Relaxed structures: Fm-3m Cs2ZrCl6(111) on R-3m Bi2Te3(0001)

1 cell of Cs2ZrCl6(111) on 3 of Bi2Te3(0001), with [1-10] along [10-10]; the film is strained by +4.3% and +4.3% in the plane and −2.2% along its normal. The learned potential PET-MAD placed the film on the substrate, for up to three pairs of terminations. DFT then relaxed up to 6 Å on each side of the interface, with the rest of the substrate held and the rest of the film rigid, and the same atoms of each slab alone.

The interface (18 Bi, 24 Cl, 8 Cs, 27 Te and 4 Zr atoms), relaxed in r2SCAN+rVV10:
81
Lattice="0 7.6092 0 -6.5898 -3.8046 0 0 0 67.2" pbc="T T F"
Te -6.583 -3.8 7.39
Te -4.386 0.005 7.39
Te -2.189 3.81 7.39
Bi -4.386 -2.531 9.098
Bi -6.583 1.273 9.098
Bi -2.19 1.273 9.098
Te -6.586 -1.264 11.162
Te -2.193 -1.264 11.162
Te -4.39 2.54 11.162
Bi -4.393 0 13.198
Bi 0 0 13.198
Bi -2.197 3.805 13.198
Te -4.393 -2.536 14.917
Te -2.197 1.268 14.917
Te 0 5.073 14.917
Te -2.197 -1.268 17.929
Te -4.393 2.536 17.929
Te 0 2.536 17.929
Bi -4.393 0 19.648
Bi 0 0 19.648
Bi -2.197 3.805 19.648
Te -4.393 -2.536 21.687
Te -2.197 1.268 21.687
Te 0 5.073 21.687
Bi -2.197 -1.268 23.725
Bi -4.393 2.536 23.725
Bi 0 2.536 23.725
Te -4.393 0 25.444
Te 0 0 25.444
Te -2.197 3.805 25.444
Te -4.393 -2.536 28.457
Te -2.197 1.268 28.457
Te 0 5.073 28.457
Bi -2.197 -1.268 30.176
Bi -4.393 2.536 30.176
Bi 0 2.536 30.176
Te -6.588 -3.8 32.218
Te -4.4 -0.001 32.219
Te -2.193 3.801 32.218
Bi -2.234 1.247 34.261
Bi -4.362 5.053 34.262
Bi -0.003 5.112 34.262
Te -0.004 2.534 35.91
Te -2.198 -1.266 35.996
Te -4.393 2.536 35.984
Cl -3.267 0.834 39.409
Cl -6.369 2.591 39.414
Cl -3.295 4.391 39.397
Cs -6.503 -1.183 39.716
Zr -4.308 2.61 40.77
Cs -2.123 -1.2 42.226
Cl -5.294 0.867 42.259
Cl -2.298 2.629 42.252
Cl -5.318 4.347 42.251
Cl -4.142 -1.203 45.245
Cl -1.097 0.58 45.246
Cl -1.072 4.663 45.245
Cs -4.302 2.615 45.253
Zr -2.105 -1.191 46.66
Cs -6.5 -1.19 48.068
Cl -3.135 0.568 48.076
Cl -3.111 4.646 48.075
Cl -0.069 6.433 48.076
Cl -5.466 -2.946 51.073
Cs -2.106 -1.189 51.081
Cl -5.491 0.58 51.074
Cl -1.946 2.602 51.073
Zr -6.498 -1.191 52.488
Cl -4.462 -1.177 53.904
Cl -0.914 0.842 53.903
Cs -4.303 2.614 53.896
Cl -0.939 4.372 53.904
Cs -6.493 -1.183 56.935
Cl -3.287 0.876 56.944
Cl -6.317 2.604 56.941
Cl -3.304 4.364 56.941
Zr -4.302 2.617 58.403
Cs -2.101 -1.185 59.588
Cl -5.319 0.838 59.778
Cl -2.259 2.625 59.783
Cl -5.335 4.388 59.777

The strained slab of Fm-3m Cs2ZrCl6(111) alone (24 Cl, 8 Cs and 4 Zr atoms), relaxed in r2SCAN+rVV10:
36
Lattice="0 7.6092 0 -6.5898 -3.8046 0 0 0 33.6" pbc="T T F"
Cl -3.263 0.847 6.614
Cl -6.353 2.612 6.616
Cl -3.279 4.406 6.617
Cs -6.493 -1.183 6.807
Zr -4.298 2.621 7.981
Cs -2.102 -1.183 9.446
Cl -5.298 0.868 9.448
Cl -2.281 2.627 9.449
Cl -5.314 4.361 9.451
Cl -4.137 -1.2 12.472
Cl -1.092 0.583 12.473
Cs -4.297 2.618 12.479
Cl -1.067 4.666 12.472
Zr -2.1 -1.188 13.887
Cs -6.494 -1.187 15.295
Cl -3.13 0.57 15.303
Cl -3.106 4.649 15.301
Cl -0.064 6.435 15.303
Cl -5.46 -2.943 18.3
Cs -2.1 -1.186 18.307
Cl -5.485 0.583 18.301
Cl -1.94 2.605 18.3
Zr -6.493 -1.188 19.715
Cl -4.457 -1.174 21.131
Cl -0.909 0.845 21.13
Cs -4.298 2.617 21.123
Cl -0.934 4.375 21.131
Cs -6.487 -1.18 24.162
Cl -3.282 0.879 24.17
Cl -6.312 2.607 24.168
Cl -3.299 4.367 24.167
Zr -4.297 2.62 25.63
Cs -2.095 -1.182 26.815
Cl -5.314 0.841 27.004
Cl -2.253 2.627 27.01
Cl -5.33 4.39 27.004
